Relaxed surfaces of GeCu3 (Pmmn)

Miller indices refer to the conventional cell with roughly a = 5.2 Å, b = 4.2 Å, c = 4.5 Å. A slab's termination, or an adsorbate's site, needn't be the most stable one. Unless it was free, the lattice is the bulk crystal's, which may come from another functional.

A (001) slab (12 Cu and 4 Ge atoms), relaxed in r2SCAN:
16
Lattice="4.1729 0 0 0 5.2372 0 0 0 21.7029" pbc="T T F"
Ge 0 0 7.181
Cu 0 2.619 7.272
Cu 2.086 1.279 7.801
Cu 2.086 3.958 7.801
Cu 0 1.286 9.411
Cu 0 3.951 9.411
Ge 2.086 2.619 9.968
Cu 2.086 0 10.078
Cu 0 2.619 11.624
Ge 0 0 11.735
Cu 2.086 1.332 12.292
Cu 2.086 3.905 12.292
Cu 0 1.339 13.902
Cu 0 3.898 13.902
Cu 2.086 0 14.431
Ge 2.086 2.619 14.522

A (001) slab with S added as an adsorbate (24 Cu, 8 Ge and 1 S atoms), relaxed in r2SCAN with the first 16 atoms held:
33
Lattice="4.1729 5.2372 0 -4.1729 5.2372 0 0 0 21.7029" pbc="T T F"
Ge 0 0 5.931
Ge 0 5.237 5.931
Cu 0 2.619 6.022
Cu 0 7.856 6.022
Cu -2.086 3.958 6.551
Cu 2.086 3.958 6.551
Cu -2.086 6.517 6.551
Cu 2.086 6.517 6.551
Cu 0 1.286 8.161
Cu 0 3.951 8.161
Cu 0 6.523 8.161
Cu 0 9.188 8.161
Ge -2.086 2.619 8.718
Ge 2.086 2.619 8.718
Cu -2.086 5.237 8.828
Cu 2.086 5.237 8.828
Cu 0 2.623 10.415
Ge 0 5.236 10.437
Cu 0 7.847 10.416
Ge 0 10.473 10.451
Cu -2.097 3.93 11.055
Cu 2.097 3.93 11.055
Cu -2.097 6.541 11.056
Cu 2.097 6.541 11.056
Cu 0 3.824 12.623
Cu 0 6.644 12.626
Cu 0 1.269 12.715
Cu 0 9.199 12.714
Ge -2.086 7.853 13.23
Ge 2.086 7.853 13.23
Cu -2.053 5.234 13.343
Cu 2.053 5.234 13.343
S 0 5.233 14.424

A (001) slab with S added as an adsorbate (24 Cu, 8 Ge and 1 S atoms), relaxed in r2SCAN with the first 16 atoms held:
33
Lattice="4.1729 5.2372 0 -4.1729 5.2372 0 0 0 21.7029" pbc="T T F"
Ge 0 0 5.931
Ge 0 5.237 5.931
Cu 0 2.619 6.022
Cu 0 7.856 6.022
Cu -2.086 3.958 6.551
Cu 2.086 3.958 6.551
Cu -2.086 6.517 6.551
Cu 2.086 6.517 6.551
Cu 0 1.286 8.161
Cu 0 3.951 8.161
Cu 0 6.523 8.161
Cu 0 9.188 8.161
Ge -2.086 2.619 8.718
Ge 2.086 2.619 8.718
Cu -2.086 5.237 8.828
Cu 2.086 5.237 8.828
Cu -0.01 2.568 10.379
Cu 0.007 7.837 10.351
Ge -0.025 5.247 10.455
Ge -0.006 10.459 10.488
Cu 2.059 3.891 10.997
Cu -2.096 3.918 11.061
Cu 2.093 6.544 11.056
Cu -2.106 6.56 11.17
Cu -0.008 3.865 12.57
Cu -0.051 6.565 12.643
Cu 0 9.096 12.61
Cu -0.04 1.248 12.726
Cu 1.992 5.238 13.196
Ge 2.147 2.78 13.344
Ge 2.033 7.787 13.272
Cu -2.027 5.013 13.351
S -2.992 6.476 14.698
